Relaxed structures: amorphous SiO2/HfO2 with an oxide layer of 50% Gd and 50% Sr

Each slab has the added oxide between SiO2 below and HfO2 above. Learned potentials melted, quenched and relaxed it. DFT then relaxed only its middle, for up to 12 steps.

A slab (Gd4Hf24O106Si24Sr4), relaxed in r2SCAN:
162
Lattice="10.5 0 0 0 10.5 0 0 0 29" pbc="T T F"
O 7.371 4.934 5.232
O 4.651 5.591 5.204
O 2.756 3.813 5.44
O 6.246 7.569 5.418
O 1.428 1.684 5.479
O 9.384 2.866 5.473
O 9.777 0.232 5.743
Si 6.162 5.963 5.721
O 4.251 1.66 5.905
Si 10.389 1.69 6.047
Si 3.29 5.213 6.022
O 2.093 6.323 6.035
O 6.211 10.37 6.044
Si 2.782 2.344 6.128
O 6.855 2.518 6.083
Si 8.045 3.649 6.06
O 8.3 8.687 6.192
O 0.492 8.458 6.382
Si 6.706 8.83 6.364
Si 5.757 1.38 6.519
Si 9.676 9.382 6.627
Si 1.117 7.121 7.073
O 6.214 5.723 7.326
O 8.59 4.231 7.5
O 3.717 4.89 7.552
O 10.267 6.33 7.559
O 10.495 1.789 7.679
O 2.528 2.356 7.746
O 6.161 8.542 7.861
O 5.701 1.542 8.132
O 9.468 9.701 8.198
Si 9.78 4.975 8.325
O 2.06 7.514 8.344
O 0.676 4.146 8.364
Si 5.046 5.304 8.358
Si 1.121 2.605 8.52
Si 5.309 8.181 9.171
O 3.981 9.086 9.202
O 5.436 4.039 9.269
O 4.789 6.601 9.283
O 1.388 9.637 9.419
Si 5.616 2.4 9.56
Si 2.51 8.448 9.6
Si 10.288 9.514 9.59
O 9.23 5.464 9.768
O 1.097 2.265 10.065
O 9.807 8.092 10.183
O 4.206 2.14 10.424
O 6.879 2.135 10.466
O 6.275 8.247 10.457
O 10.085 0.19 10.74
Si 9.441 6.666 10.84
O 2.583 7.66 10.957
Si 0.826 1.218 11.274
Sr 3.55 5.649 11.531
O 2.299 0.626 11.604
O 8.102 6.857 11.719
O 4.877 0.081 11.808
Si 3.782 1.31 11.762
O 0.159 6.242 11.811
Si 6.618 7.488 11.856
Sr 8.27 1.469 12.147
O 0.144 1.934 12.517
O 5.589 6.489 12.544
O 6.693 8.81 12.872
Si 5.463 9.852 13.097
O 3.779 2.128 13.17
Si 0.443 5.657 13.284
O 1.929 4.995 13.403
O 9.756 4.678 13.786
O 4.284 9.06 13.859
O 6.221 0.548 13.964
O 1.505 9.418 14.326
O 8.833 0.02 14.398
Sr 1.292 2.73 14.456
O 0.526 6.84 14.456
Hf 10.064 8.796 14.742
O 8.608 7.344 14.939
Si 3.011 9.315 14.913
Si 7.42 0.325 15.181
Sr 6.231 7.202 15.163
Gd 4.683 1.987 15.308
Hf 9.24 5.567 15.615
O 3.461 0.187 15.691
Gd 2.317 5.844 15.679
O 7.153 1.796 15.875
O 3.569 3.966 15.859
O 7.447 4.809 15.86
O 3.226 8.02 15.919
O 6.962 9.509 15.965
O 0.516 4.506 16.097
O 10.258 8.952 16.555
Hf 7.037 3.446 17.335
O 5.154 2.501 17.449
O 9.516 5.928 17.632
O 9.017 3.294 17.864
O 5.599 4.971 17.931
O 2.265 5.549 17.881
O 1.805 0.374 17.98
O 9.125 0.513 18.017
O 1.942 3.008 17.957
Gd 3.533 9.465 17.983
Hf 3.76 3.933 18.078
O 5.479 10.433 18.119
Hf 0.316 4.237 18.187
Gd 7.455 9.486 18.19
Hf 0.204 9.68 18.38
O 7.044 7.358 18.51
O 1.612 8.289 18.734
O 4.129 7.614 19.101
O 7.055 2.639 19.234
O 9.31 8.488 19.249
Hf 8.906 6.615 19.422
Hf 5.437 1.343 19.497
Hf 1.965 1.625 19.545
Hf 8.937 1.778 19.522
Hf 5.635 6.293 19.456
Hf 2.315 6.685 19.544
O 3.816 2.637 19.622
O 0.208 2.82 19.721
O 0.336 5.619 19.853
O 3.666 0.162 20.002
O 7.297 0.269 20.045
O 3.817 5.244 19.959
O 0.292 0.296 20.076
O 7.385 5.404 20.071
O 2.047 1.369 21.642
O 5.542 1.368 21.636
O 9.051 1.371 21.634
O 2.048 6.618 21.638
O 5.545 6.619 21.638
O 9.049 6.622 21.636
O 2.046 4.096 21.832
O 5.543 4.097 21.827
O 9.045 4.099 21.829
O 2.048 9.344 21.83
O 5.544 9.347 21.834
O 9.048 9.351 21.83
Hf 0.295 5.215 22.122
Hf 3.794 5.216 22.123
Hf 7.294 5.216 22.121
Hf 0.299 10.467 22.123
Hf 3.795 10.465 22.127
Hf 7.296 10.464 22.121
Hf 2.045 2.631 23.224
Hf 5.544 2.63 23.217
Hf 9.045 2.629 23.216
Hf 2.046 7.88 23.221
Hf 5.545 7.88 23.222
Hf 9.047 7.882 23.218
O 0.296 1.341 23.593
O 3.797 1.342 23.596
O 7.296 1.341 23.587
O 0.293 3.782 23.647
O 3.795 3.783 23.649
O 7.293 3.78 23.643
O 0.296 6.593 23.59
O 3.795 6.591 23.593
O 7.297 6.591 23.59
O 0.296 9.034 23.648
O 7.296 9.032 23.647
O 3.794 9.032 23.654

A slab (Gd4Hf24O106Si24Sr4), relaxed in r2SCAN:
162
Lattice="10.5 0 0 0 10.5 0 0 0 29" pbc="T T F"
O 0.847 8.879 5.057
O 0.932 1.259 5.273
O 0.265 6.257 5.384
O 2.784 7.264 5.399
Si 1.23 7.497 5.827
Si 0.783 10.255 5.908
O 1.045 3.868 5.978
O 8.918 4.305 6.046
O 5.348 8.243 6.009
O 4.71 5.647 6.137
Si 10.377 4.962 6.291
Si 4.135 7.156 6.256
Si 1.398 2.364 6.402
O 9.794 10.191 6.504
O 8.168 1.87 6.628
O 2.973 2.084 6.703
O 4.761 0.127 6.794
O 6.418 3.913 6.824
O 2.071 10.156 6.926
Si 7.937 3.423 7.001
O 7.31 9.97 7.009
Si 5.804 9.42 7.077
Si 8.584 0.428 7.251
Si 3.33 0.616 7.333
Si 5.347 4.935 7.453
O 1.03 7.616 7.457
O 0.608 2.029 7.783
O 3.703 7.353 7.815
O 10.328 5.417 7.853
O 4.253 4.157 8.362
O 5.888 6.121 8.475
O 8.192 3.64 8.574
Si 0.256 6.779 8.622
O 5.713 8.797 8.581
O 9.268 7.671 8.701
O 9.165 0.664 8.773
O 3.46 0.611 8.94
Si 4.938 7.411 8.871
O 1.951 5.602 9.03
Si 10.473 1.511 9.181
Si 3.026 4.537 9.418
O 2.419 3.031 9.78
O 1.177 0.794 10.037
Si 2.692 1.492 10.066
Si 8.395 3.323 10.12
O 9.866 2.565 10.286
O 0.414 7.18 10.28
Si 9.425 7.973 10.283
O 4.473 7.377 10.432
O 7.158 2.498 10.764
O 8.698 4.705 10.893
O 3.736 4.883 10.871
O 9.75 9.37 10.985
O 8.219 7.306 11.135
O 6.223 5.559 11.19
Si 4.696 6.055 11.408
O 3.281 1.201 11.547
Sr 1.667 9.199 11.513
Si 7.745 5.829 11.562
O 6.744 0.166 12.197
Si 6.832 1.779 12.231
O 5.382 2.318 12.828
Sr 0.393 2.969 12.799
Gd 8.959 10.355 12.783
O 4.433 6.398 12.946
Si 3.818 1.788 13.041
O 8.191 2.079 13.103
O 7.919 5.67 13.136
O 0.539 0.539 13.201
O 2.965 3.088 13.518
O 10.211 6.864 13.834
O 1.848 8.469 13.783
O 3.652 0.532 14.057
Sr 5.652 9.417 14.117
Si 9.111 5.74 14.246
O 8.219 9.132 14.409
O 9.811 4.322 14.474
Gd 3.797 4.998 14.466
Si 1.093 7.297 14.631
O 2.01 6.007 14.896
Gd 1.534 10.308 15.068
Sr 8.1 2.9 15.535
O 8.164 6.148 15.51
O 6.877 0.75 15.721
O 5.745 4.883 15.729
O 5.8 7.603 15.802
O 9.944 0.778 15.932
O 0.583 8.152 15.948
Si 6.633 6.24 16
Hf 8.356 10.02 16.111
O 1.699 10.246 17.396
O 6.793 2.958 17.63
O 6.804 6.184 17.648
O 7.001 9.398 17.565
Gd 5.564 1.015 17.667
O 1.427 2.785 17.711
O 4.175 2.907 17.675
O 4.303 9.574 17.658
O 9.434 2.843 17.767
O 1.479 6.105 17.772
O 4.282 6.223 17.825
O 9.552 9.596 17.838
O 9.515 6.163 17.853
Hf 0.262 1.091 18.027
Hf 0.26 7.794 17.968
Hf 5.46 4.446 18.103
Hf 5.471 7.979 18.057
Hf 0.319 4.465 18.233
Hf 2.891 9.862 19.144
O 1.76 8.116 19.237
O 7.075 0.917 19.267
Hf 2.874 2.707 19.255
Hf 8.063 2.734 19.264
Hf 8.121 6.211 19.333
Hf 2.876 6.257 19.271
Hf 8.128 9.644 19.33
O 1.683 1.012 19.535
O 6.932 7.911 19.534
O 4.203 0.99 19.644
O 1.74 4.457 19.621
O 6.943 4.517 19.553
O 9.517 0.979 19.684
O 4.237 4.473 19.737
O 9.503 7.92 19.732
O 4.226 7.983 19.718
O 9.489 4.47 19.773
O 3.087 2.73 21.38
O 8.334 2.728 21.377
O 3.082 6.221 21.382
O 8.331 6.221 21.384
O 3.085 9.72 21.384
O 8.333 9.718 21.382
O 0.359 2.724 21.577
O 5.611 2.723 21.572
O 0.357 6.223 21.585
O 5.608 6.222 21.579
O 0.359 9.721 21.58
O 5.609 9.721 21.577
Hf 4.497 0.973 21.866
Hf 9.747 0.973 21.864
Hf 4.494 4.472 21.865
Hf 9.744 4.472 21.869
Hf 4.494 7.97 21.866
Hf 9.744 7.972 21.872
Hf 1.831 2.723 22.964
Hf 7.081 2.723 22.961
Hf 1.83 6.221 22.969
Hf 7.079 6.221 22.967
Hf 1.83 9.721 22.967
Hf 7.079 9.721 22.965
O 3.125 0.975 23.336
O 8.373 0.975 23.331
O 3.122 4.472 23.339
O 8.373 4.471 23.341
O 3.122 7.971 23.337
O 8.371 7.972 23.342
O 0.684 0.973 23.39
O 5.934 0.974 23.39
O 0.682 4.471 23.396
O 5.932 4.471 23.39
O 0.681 7.974 23.4
O 5.931 7.973 23.393
